Relaxed structures: In0.75Al0.25As/In0.75Ga0.25As on In0.75Ga0.25As(001)

Each layer is strained to the substrate's lattice, and an alloy is one quasirandom cell.

A superlattice of the two layers (Al5As48Ga5In38), relaxed in r2SCAN:
96
Lattice="8.4527 0 0 0 8.4527 0 0 0 35.8623" pbc="T T T"
In 0.006 4.231 0.805
Al 4.218 4.232 0.772
In 0.007 8.446 0.756
In 4.219 8.447 0.751
As 2.234 4.239 2.228
As 6.218 4.233 2.203
As 2.126 8.437 2.3
As 6.328 8.444 2.276
In 2.179 2.13 3.786
In 6.276 2.13 3.773
In 2.181 6.32 3.834
In 6.279 6.319 3.793
As 8.449 2.123 5.213
As 8.436 6.331 5.261
As 4.232 2.112 5.427
As 4.255 6.34 5.473
Al 4.246 0.019 6.772
In 8.425 0.021 6.765
Al 4.247 4.207 6.767
In 8.425 4.207 6.765
As 2.212 4.224 8.129
As 2.22 0.002 8.151
As 6.223 0.102 8.246
As 6.233 4.124 8.226
In 2.167 2.125 9.68
Al 6.285 2.127 9.676
In 2.174 6.327 9.675
In 6.284 6.329 9.672
As 8.351 2.104 11.03
As 0.002 6.354 11.125
As 4.331 2.209 11.19
As 4.231 6.246 11.287
In 8.431 0.028 12.647
Al 4.248 4.204 12.647
In 8.435 4.203 12.605
In 4.246 0.026 12.666
As 2.205 4.202 14.027
As 6.25 4.221 14.073
As 2.116 0.018 14.172
As 6.336 0.004 14.22
In 2.148 6.289 15.632
In 2.148 2.159 15.669
In 6.309 2.161 15.691
In 6.311 6.29 15.679
As 0.009 2.136 17.174
As 4.215 6.231 17.249
As 0.016 6.316 17.153
As 4.22 2.221 17.272
In 0.007 4.233 18.726
Ga 4.221 4.231 18.697
In 0.008 8.447 18.681
In 4.22 8.446 18.679
As 6.223 4.234 20.132
As 2.232 4.24 20.156
As 2.126 8.437 20.226
As 6.329 8.444 20.202
In 2.18 2.129 21.71
In 6.276 2.13 21.699
In 6.279 6.321 21.721
In 2.183 6.321 21.761
As 8.45 2.124 23.138
As 8.437 6.331 23.188
As 4.233 2.112 23.347
As 4.257 6.341 23.396
Ga 4.247 0.024 24.713
In 8.428 0.023 24.692
Ga 4.248 4.204 24.705
In 8.428 4.206 24.689
As 2.217 0.002 26.09
As 2.209 4.224 26.066
As 6.23 0.1 26.182
As 6.242 4.132 26.158
In 2.163 2.127 27.613
Ga 6.276 2.132 27.609
In 2.176 6.326 27.611
In 6.283 6.329 27.612
As 8.348 2.105 28.967
As 4.321 2.202 29.127
As 0.003 6.355 29.06
As 4.231 6.247 29.222
In 8.435 4.204 30.539
In 4.247 0.022 30.609
In 8.428 0.028 30.583
Ga 4.252 4.202 30.584
As 2.205 4.2 31.966
As 6.254 4.221 32.015
As 2.113 0.018 32.109
As 6.337 0.003 32.159
In 2.149 2.157 33.607
In 6.306 2.158 33.629
In 2.15 6.29 33.569
In 6.308 6.291 33.619
As 0.009 2.136 35.112
As 0.016 6.314 35.091
As 4.219 2.225 35.213
As 4.213 6.228 35.19
